Relaxed crystal structures

SrAg2O2 (I41/amd), relaxed in r2SCAN:
{"group": "I4_1/amd", "origin": 2, "cell": {"a": 5.613, "c": 10.589}, "sites": [["Ag", "8c", 0, 0, 0], ["Sr", "4b", 0, 0.25, 0.375], ["O", "8e", 0, 0.25, 0.1464]]}

Hg2CdO2 (R-3m), relaxed in r2SCAN:
{"group": "R-3m", "cell": {"a": 3.493, "c": 26.675}, "sites": [["Cd", "3a", 0, 0, 0], ["Hg", "6c", 0, 0, 0.4515], ["O", "6c", 0, 0, 0.3761]]}

Hg2CdO2 (C2/m), relaxed in r2SCAN:
{"group": "C2/m", "cell": {"a": 5.96, "b": 3.487, "c": 8.38, "beta": 98.96}, "sites": [["Cd", "2a", 0, 0, 0], ["Hg", "4i", 0.5623, 0, 0.3586], ["O", "4i", 0.6926, 0, 0.1452]]}

RbHg2O2 (C2/m), relaxed in r2SCAN:
{"group": "C2/m", "cell": {"a": 22.692, "b": 3.983, "c": 6.293, "beta": 92.78}, "sites": [["Rb", "4i", 0.6802, 0, 0.5358], ["Hg", "4i", 0.0505, 0, 0.1008], ["Hg", "4i", 0.191, 0, 0.0348], ["O", "4i", 0.1287, 0, 0.2652], ["O", "4i", 0.2437, 0, 0.7898]]}

RbHg2O2 (P-1), relaxed in r2SCAN:
{"group": "P-1", "cell": {"a": 5.971, "b": 6.114, "c": 7.066, "alpha": 71.6, "beta": 87.92, "gamma": 68.76}, "sites": [["Rb", "2i", 0.1912, 0.1644, 0.0635], ["Hg", "2i", 0.1479, 0.1948, 0.5462], ["Hg", "2i", 0.4122, 0.6271, 0.6222], ["O", "2i", 0.0374, 0.5361, 0.7042], ["O", "2i", 0.3287, 0.8884, 0.7833]]}

NaHg2O2 (P-1), relaxed in r2SCAN:
{"group": "P-1", "cell": {"a": 6.406, "b": 5.921, "c": 6.124, "alpha": 72.15, "beta": 91.97, "gamma": 59.03}, "sites": [["Na", "2i", 0.225, 0.1984, 0.0656], ["Hg", "2i", 0.1587, 0.1404, 0.5935], ["Hg", "2i", 0.4669, 0.4951, 0.7124], ["O", "2i", 0.0545, 0.5821, 0.7274], ["O", "2i", 0.4041, 0.8249, 0.8997]]}

Hg2ZnO2 (C2), relaxed in r2SCAN:
{"group": "C2", "cell": {"a": 4.643, "b": 4.818, "c": 7.594, "beta": 101.12}, "sites": [["Zn", "2a", 0, 0, 0], ["Hg", "4c", 0.0947, 0.4056, 0.3498], ["O", "4c", 0.2986, 0.2502, 0.1412]]}

Tl2HgO2 (C2/m), relaxed in r2SCANh:
{"group": "C2/m", "cell": {"a": 6.316, "b": 6.208, "c": 6.584, "beta": 116.18}, "sites": [["Tl", "4i", 0.3315, 0, 0.6756], ["Hg", "2a", 0, 0, 0], ["O", "4i", 0.2803, 0, 0.2968]]}

CsHg2O2 (P-1), relaxed in SCAN:
{"group": "P-1", "cell": {"a": 7.579, "b": 6.595, "c": 7.194, "alpha": 79.98, "beta": 81.91, "gamma": 49.44}, "sites": [["Cs", "2i", 0.215, 0.125, 0.1053], ["Hg", "2i", 0.2037, 0.2985, 0.5648], ["Hg", "2i", 0.3915, 0.6442, 0.7338], ["O", "2i", 0.3151, 0.4105, 0.803], ["O", "2i", 0.4738, 0.878, 0.6812]]}

Fr2HgO2 (I4/mmm), relaxed in r2SCAN:
{"group": "I4/mmm", "cell": {"a": 4.55, "c": 14.591}, "sites": [["Fr", "4e", 0, 0, 0.3382], ["Hg", "2a", 0, 0, 0], ["O", "4e", 0, 0, 0.1348]]}

Fr2HgO2 (R-3m), relaxed in r2SCAN:
{"group": "R-3m", "cell": {"a": 5.403, "c": 21.768}, "sites": [["Fr", "6c", 0, 0, 0.2257], ["Hg", "3a", 0, 0, 0], ["O", "6c", 0, 0, 0.0903]]}

Fr2HgO2 (P42/mnm), relaxed in r2SCAN:
{"group": "P4_2/mnm", "cell": {"a": 6.668, "c": 8.172}, "sites": [["Fr", "4d", 0, 0.5, 0.25], ["Hg", "2a", 0, 0, 0], ["O", "4f", 0.2082, 0.2082, 0]]}
